Relaxed structures: TlHBr2

The outermost plane of Br on both faces of a (100) film of TlHBr2 was replaced by Cl or I. The film has 16 atoms in its cell. They relaxed, at the in-plane lattice that an earlier step gave it.

A (100) film of TlHBr2, about 7 Å thick (on the ordered crystal's own axes), relaxed in PBEsol (our DFT code):
16
Lattice="7.3337 0 0 0 7.9462 0 0 0 19.079" pbc="T T F"
Br 1.538 0 6.335
Br 5.796 3.973 6.335
H 0.407 0 7.359
H 6.926 3.973 7.359
Tl 3.667 1.987 8.151
Tl 3.667 5.96 8.151
Br 6.221 0 8.674
Br 1.113 3.973 8.674
Br 2.554 0 10.405
Br 4.78 3.973 10.405
Tl 0 1.987 10.928
Tl 0 5.96 10.928
H 4.074 0 11.72
H 3.259 3.973 11.72
Br 5.205 0 12.744
Br 2.129 3.973 12.744

A (100) film of TlHBr2, about 7 Å thick (on the ordered crystal's own axes), relaxed in r2SCAN (our DFT code):
16
Lattice="7.3337 0 0 0 7.9462 0 0 0 19.079" pbc="T T F"
Br 1.422 0 6.147
Br 5.912 3.973 6.147
H 0.402 0 7.224
H 6.932 3.973 7.224
Tl 3.667 1.987 8.088
Tl 3.667 5.96 8.088
Br 6.227 0 8.725
Br 1.107 3.973 8.725
Br 2.56 0 10.354
Br 4.774 3.973 10.354
Tl 0 1.987 10.991
Tl 0 5.96 10.991
H 4.069 0 11.855
H 3.265 3.973 11.855
Br 5.088 0 12.932
Br 2.245 3.973 12.932

A (100) film of TlHBr2, about 7 Å thick (on the ordered crystal's own axes), relaxed in WC (SIESTA):
16
Lattice="7.3337 0 0 0 7.9462 0 0 0 19.079" pbc="T T F"
Br 1.539 0 6.334
Br 5.794 3.973 6.334
H 0.381 0 7.388
H 6.953 3.973 7.388
Tl 3.667 1.987 8.099
Tl 3.667 5.96 8.099
Br 6.242 0 8.667
Br 1.092 3.973 8.667
Br 2.575 0 10.412
Br 4.758 3.973 10.412
Tl 0 1.987 10.98
Tl 0 5.96 10.98
H 4.048 0 11.691
H 3.286 3.973 11.691
Br 5.206 0 12.745
Br 2.127 3.973 12.745

A (100) film of TlHBr2, about 7 Å thick (on the ordered crystal's own axes), with Cl for the outermost Br, relaxed in PBEsol (our DFT code):
16
Lattice="7.3337 0 0 0 7.9462 0 0 0 19.4117" pbc="T T F"
Cl 1.531 0 6.637
Cl 5.803 3.973 6.637
H 0.5 0 7.518
H 6.834 3.973 7.518
Tl 3.667 1.987 8.346
Tl 3.667 5.96 8.346
Br 6.222 0 8.854
Br 1.112 3.973 8.854
Br 2.555 0 10.558
Br 4.779 3.973 10.558
Tl 0 1.987 11.066
Tl 0 5.96 11.066
H 4.166 0 11.894
H 3.167 3.973 11.894
Cl 5.198 0 12.775
Cl 2.136 3.973 12.775

A (100) film of TlHBr2, about 7 Å thick (on the ordered crystal's own axes), with Cl for the outermost Br, relaxed in r2SCAN (our DFT code):
16
Lattice="7.3337 0 0 0 7.9462 0 0 0 19.4117" pbc="T T F"
Cl 1.428 0 6.471
Cl 5.905 3.973 6.471
H 0.487 0 7.402
H 6.847 3.973 7.402
Tl 3.667 1.987 8.266
Tl 3.667 5.96 8.266
Br 6.223 0 8.908
Br 1.111 3.973 8.908
Br 2.556 0 10.503
Br 4.778 3.973 10.503
Tl 0 1.987 11.145
Tl 0 5.96 11.145
H 4.153 0 12.009
H 3.18 3.973 12.009
Cl 5.095 0 12.941
Cl 2.239 3.973 12.941

A (100) film of TlHBr2, about 7 Å thick (on the ordered crystal's own axes), with Cl for the outermost Br, relaxed in WC (SIESTA):
16
Lattice="7.3337 0 0 0 7.9462 0 0 0 19.4117" pbc="T T F"
Cl 1.536 0 6.656
Cl 5.798 3.973 6.656
H 0.468 0 7.564
H 6.866 3.973 7.564
Tl 3.667 1.987 8.297
Tl 3.667 5.96 8.297
Br 6.248 0 8.842
Br 1.086 3.973 8.842
Br 2.581 0 10.57
Br 4.753 3.973 10.57
Tl 0 1.987 11.114
Tl 0 5.96 11.114
H 4.135 0 11.847
H 3.199 3.973 11.847
Cl 5.203 0 12.755
Cl 2.131 3.973 12.755

A (100) film of TlHBr2, about 7 Å thick (on the ordered crystal's own axes), with I for the outermost Br, relaxed in PBEsol (our DFT code):
16
Lattice="7.3337 0 0 0 7.9462 0 0 0 19.4117" pbc="T T F"
I 1.543 0 6.261
I 5.79 3.973 6.261
H 0.295 0 7.487
H 7.038 3.973 7.487
Tl 3.667 1.987 8.294
Tl 3.667 5.96 8.294
Br 6.208 0 8.82
Br 1.126 3.973 8.82
Br 2.541 0 10.591
Br 4.793 3.973 10.591
Tl 0 1.987 11.118
Tl 0 5.96 11.118
H 3.962 0 11.925
H 3.372 3.973 11.925
I 5.21 0 13.151
I 2.123 3.973 13.151

A (100) film of TlHBr2, about 7 Å thick (on the ordered crystal's own axes), with I for the outermost Br, relaxed in r2SCAN (our DFT code):
16
Lattice="7.3337 0 0 0 7.9462 0 0 0 19.4117" pbc="T T F"
I 1.451 0 6.027
I 5.883 3.973 6.027
H 0.336 0 7.293
H 6.998 3.973 7.293
Tl 3.667 1.987 8.275
Tl 3.667 5.96 8.275
Br 6.232 0 8.852
Br 1.101 3.973 8.852
Br 2.565 0 10.559
Br 4.768 3.973 10.559
Tl 0 1.987 11.136
Tl 0 5.96 11.136
H 4.003 0 12.119
H 3.331 3.973 12.119
I 5.118 0 13.385
I 2.216 3.973 13.385

A (100) film of TlHBr2, about 7 Å thick (on the ordered crystal's own axes), with I for the outermost Br, relaxed in WC (SIESTA):
16
Lattice="7.3337 0 0 0 7.9462 0 0 0 19.4117" pbc="T T F"
I 1.538 0 6.25
I 5.796 3.973 6.25
H 0.272 0 7.507
H 7.062 3.973 7.507
Tl 3.667 1.987 8.238
Tl 3.667 5.96 8.238
Br 6.223 0 8.822
Br 1.11 3.973 8.822
Br 2.556 0 10.59
Br 4.777 3.973 10.59
Tl 0 1.987 11.173
Tl 0 5.96 11.173
H 3.939 0 11.905
H 3.395 3.973 11.905
I 5.205 0 13.162
I 2.129 3.973 13.162
